Relaxed structures: Pnma Ca2GeO4(101) on P63mc CdS(10-10)

1 cell of Ca2GeO4(101) on 3 of CdS(10-10), with [010] along [0001]; the film is strained by −0.1% and −0.4% in the plane and +0.3% along its normal. The learned potential PET-MAD placed the film on the substrate, for up to three pairs of terminations. DFT then relaxed up to 6 Å on each side of the interface, with the rest of the substrate held and the rest of the film rigid, and the same atoms of each slab alone.

The interface (32 Ca, 36 Cd, 16 Ge, 64 O and 36 S atoms), relaxed in r2SCAN+rVV10:
184
Lattice="0 6.7608 0 -12.4477 0 0 0 0 53.76" pbc="T T F"
S -10.373 4.019 7.227
S -6.224 4.019 7.227
S -2.075 4.019 7.227
Cd -10.37 6.305 7.979
Cd -6.221 6.305 7.979
Cd -2.071 6.305 7.979
Cd -8.298 3.365 8.467
Cd -4.149 3.365 8.467
Cd 0 3.365 8.467
S -12.446 0.775 8.616
S -8.297 0.775 8.616
S -4.147 0.775 8.616
S -8.298 4.176 10.932
S -4.149 4.176 10.932
S 0 4.176 10.932
Cd -8.298 6.713 11.035
Cd -4.149 6.713 11.035
Cd 0 6.713 11.035
S -10.373 0.842 12.159
S -6.224 0.842 12.159
S -2.075 0.842 12.159
Cd -10.373 3.383 12.159
Cd -6.224 3.383 12.159
Cd -2.075 3.383 12.159
Cd -10.373 0.003 14.555
Cd -6.224 0.003 14.555
Cd -2.075 0.003 14.555
S -10.373 4.223 14.555
S -6.224 4.223 14.555
S -2.075 4.223 14.555
S -8.299 0.842 15.752
S -4.149 0.842 15.752
S 0 0.842 15.752
Cd -8.299 3.383 15.752
Cd -4.149 3.383 15.752
Cd 0 3.383 15.752
Cd -8.299 0.003 18.148
Cd -4.149 0.003 18.148
Cd 0 0.003 18.148
S -8.299 4.223 18.148
S -4.149 4.223 18.148
S 0 4.223 18.148
S -10.373 0.842 19.346
S -6.224 0.842 19.346
S -2.075 0.842 19.346
Cd -10.373 3.383 19.346
Cd -6.224 3.383 19.346
Cd -2.075 3.383 19.346
Cd -10.373 0.003 21.741
Cd -6.224 0.003 21.741
Cd -2.075 0.003 21.741
S -10.373 4.223 21.741
S -6.224 4.223 21.741
S -2.075 4.223 21.741
S -8.276 0.927 22.796
S -4.158 0.976 22.772
S -0.036 0.833 22.873
Cd -12.431 3.363 22.946
Cd -4.14 3.525 22.999
Cd -8.344 3.471 23.126
Cd -4.225 0.107 25.044
Cd -8.157 6.651 25.063
Cd -0.201 6.64 25.245
S -12.176 4.181 25.313
S -3.944 4.266 25.466
S -8.353 4.168 25.63
S -10.383 0.864 25.82
S -6.268 0.74 26.457
S -2.221 0.729 26.477
Cd -1.707 3.194 26.451
Cd -6.119 3.279 26.497
Cd -10.596 2.851 27.144
Ca -10.162 5.95 27.916
Ca -4.125 5.906 28.023
O -0.315 2.885 28.277
O -5.529 4.214 28.414
O -12.318 5.737 28.463
O -10.342 3.969 29.073
O -5.013 0.794 29.179
Ca -1.01 0.824 29.184
Ca -7.195 0.806 29.319
Ge -12.137 4.203 29.28
O -9.526 0.692 29.387
O -2.821 6.138 29.899
Ge -6.176 4.147 30.022
O -2.62 2.12 30.213
Ge -3.769 0.835 30.398
O -7.19 2.76 30.427
O -7.215 5.536 30.395
Ge -10.305 0.768 30.945
O -0.205 4.169 30.945
O -12.081 0.801 30.95
Ca -9.015 4.121 31.191
Ca -2.687 4.163 31.182
O -4.984 4.167 31.336
O -4.575 0.765 31.957
O -9.948 2.163 31.97
O -9.975 6.11 31.959
Ca -12.303 2.468 32.526
Ca -12.268 5.851 32.543
Ca -6.039 2.482 32.565
Ca -6.062 5.851 32.552
O -2.147 2.779 33.126
O -2.125 5.564 33.099
O -7.542 4.162 33.206
O -7.149 0.795 33.687
Ca -3.161 0.79 33.83
Ca -9.422 0.793 33.906
O -11.84 0.782 34.1
O -12.428 4.158 34.13
Ge -1.763 4.171 34.133
O -4.988 2.184 34.669
O -4.978 6.148 34.673
Ge -8.284 4.171 34.788
Ge -5.998 0.789 35.054
O -9.294 2.775 35.172
O -9.305 5.571 35.169
O -1.856 0.803 35.711
Ge -0.072 0.791 35.709
O -2.442 4.18 35.742
Ca -4.861 4.166 35.935
Ca -11.123 4.169 36.011
O -7.134 4.165 36.155
O -6.753 0.796 36.628
O -12.158 2.182 36.741
O -12.139 6.157 36.737
Ca -8.233 2.478 37.305
Ca -2.011 2.48 37.306
Ca -8.232 5.86 37.305
Ca -2.009 5.86 37.307
O -4.309 2.78 37.871
O -4.326 5.566 37.876
O -9.709 4.164 37.985
O -9.333 0.795 38.458
Ca -5.345 0.79 38.601
Ca -11.606 0.793 38.676
O -1.576 0.782 38.871
Ge -3.947 4.171 38.904
O -2.164 4.158 38.901
O -7.172 2.184 39.439
O -7.162 6.148 39.444
Ge -10.468 4.171 39.558
Ge -8.181 0.789 39.824
O -11.477 2.775 39.943
O -11.488 5.571 39.939
O -4.039 0.803 40.482
Ge -2.256 0.791 40.479
O -4.626 4.18 40.512
Ca -7.045 4.166 40.706
Ca -0.859 4.169 40.781
O -9.318 4.165 40.925
O -8.929 0.787 41.394
O -1.884 2.185 41.507
O -1.89 6.147 41.49
Ca -10.401 2.457 42.044
Ca -10.416 5.883 42.033
Ca -4.219 2.455 42.1
Ca -4.209 5.876 42.088
O -6.558 2.791 42.591
O -6.537 5.602 42.627
O -11.753 4.161 42.853
O -11.516 0.799 43.212
Ca -1.357 0.75 43.42
Ca -7.467 0.811 43.463
Ge -6.227 4.188 43.625
O -3.753 0.769 43.695
O -4.448 4.154 43.654
O -9.346 6.154 44.142
O -9.317 2.16 44.175
Ge -0.139 4.187 44.399
Ge -10.364 0.776 44.574
O -1.23 5.522 44.572
O -1.194 2.757 44.699
Ca -9.335 4.182 45.129
O -7.021 4.135 45.184
O -6.108 1.044 45.326
Ca -3.011 4.255 45.319
Ge -4.346 0.725 45.383
O -11.478 3.949 45.773
O -11.029 0.783 46.154
O -3.848 2.253 46.244
O -3.951 6.037 46.225
Ca -0.12 2.16 46.533
Ca -5.935 2.806 46.534

The strained slab of Pnma Ca2GeO4(101) alone (32 Ca, 16 Ge and 64 O atoms), relaxed in r2SCAN+rVV10:
112
Lattice="0 6.7608 0 -12.4477 0 0 0 0 32" pbc="T T F"
Ca -3.92 5.528 6.794
Ca -10.526 6.155 6.789
O -0.097 2.654 7.074
O -5.486 4.173 7.14
O -0.169 5.618 7.071
O -5.002 0.567 7.532
Ge -12.133 4.089 7.932
Ca -1.02 0.869 7.981
O -10.369 4.393 7.989
O -9.456 0.733 8.126
Ca -7.146 0.796 8.184
O -2.844 6.132 8.612
O -2.799 2.139 8.735
Ge -6.122 4.155 8.735
Ge -3.895 0.809 8.909
O -7.165 5.538 9.142
O -7.139 2.769 9.163
O -0.275 4.13 9.62
O -12.035 0.757 9.652
Ge -10.255 0.798 9.681
Ca -2.671 4.122 9.888
Ca -9.014 4.182 9.853
O -4.958 4.173 10.084
O -4.728 0.777 10.454
O -9.947 2.213 10.681
O -9.919 6.166 10.717
Ca -12.277 2.474 11.22
Ca -12.246 5.814 11.209
Ca -6.059 2.499 11.274
Ca -6.073 5.835 11.264
O -2.15 2.761 11.818
O -2.134 5.561 11.8
O -7.541 4.165 11.912
O -7.158 0.788 12.38
Ca -3.169 0.783 12.524
Ca -9.431 0.786 12.599
O -11.848 0.775 12.794
O -12.436 4.151 12.823
Ge -1.772 4.164 12.827
O -4.997 2.177 13.362
O -4.986 6.141 13.367
Ge -8.292 4.164 13.481
Ge -6.006 0.782 13.747
O -9.302 2.768 13.866
O -9.313 5.564 13.862
O -1.864 0.796 14.405
Ge -0.081 0.784 14.402
O -2.451 4.173 14.435
Ca -4.869 4.16 14.629
Ca -11.131 4.162 14.704
O -7.143 4.158 14.848
O -6.762 0.789 15.322
O -12.167 2.175 15.434
O -12.147 6.151 15.43
Ca -8.241 2.472 15.998
Ca -2.019 2.473 15.999
Ca -8.24 5.853 15.999
Ca -2.017 5.853 16
O -4.317 2.773 16.564
O -4.334 5.559 16.57
O -9.718 4.157 16.679
O -9.341 0.788 17.151
Ca -5.353 0.783 17.294
Ca -11.614 0.786 17.37
O -1.584 0.775 17.564
Ge -3.955 4.164 17.597
O -2.172 4.151 17.594
O -7.18 2.177 18.133
O -7.17 6.141 18.137
Ge -10.476 4.164 18.252
Ge -8.19 0.782 18.517
O -11.486 2.768 18.636
O -11.497 5.564 18.633
O -4.048 0.796 19.175
Ge -2.264 0.784 19.172
O -4.634 4.173 19.206
Ca -7.053 4.16 19.399
Ca -0.867 4.162 19.475
O -9.326 4.158 19.619
O -8.937 0.78 20.087
O -1.893 2.178 20.2
O -1.899 6.141 20.183
Ca -10.409 2.451 20.738
Ca -10.425 5.876 20.726
Ca -4.227 2.448 20.793
Ca -4.217 5.87 20.781
O -6.567 2.784 21.284
O -6.545 5.595 21.32
O -11.761 4.154 21.547
O -11.524 0.792 21.906
Ca -1.365 0.743 22.114
Ca -7.475 0.804 22.156
O -4.457 4.147 22.348
Ge -6.236 4.181 22.318
O -3.761 0.762 22.388
O -9.354 6.147 22.835
O -9.325 2.153 22.869
Ge -0.147 4.181 23.092
Ge -10.372 0.769 23.267
O -1.238 5.515 23.265
O -1.203 2.75 23.392
Ca -9.344 4.175 23.822
O -7.029 4.128 23.878
O -6.116 1.037 24.02
Ca -3.019 4.248 24.012
Ge -4.354 0.718 24.076
O -11.486 3.942 24.466
O -11.037 0.776 24.847
O -3.856 2.247 24.938
O -3.959 6.03 24.919
Ca -0.128 2.153 25.226
Ca -5.943 2.799 25.227
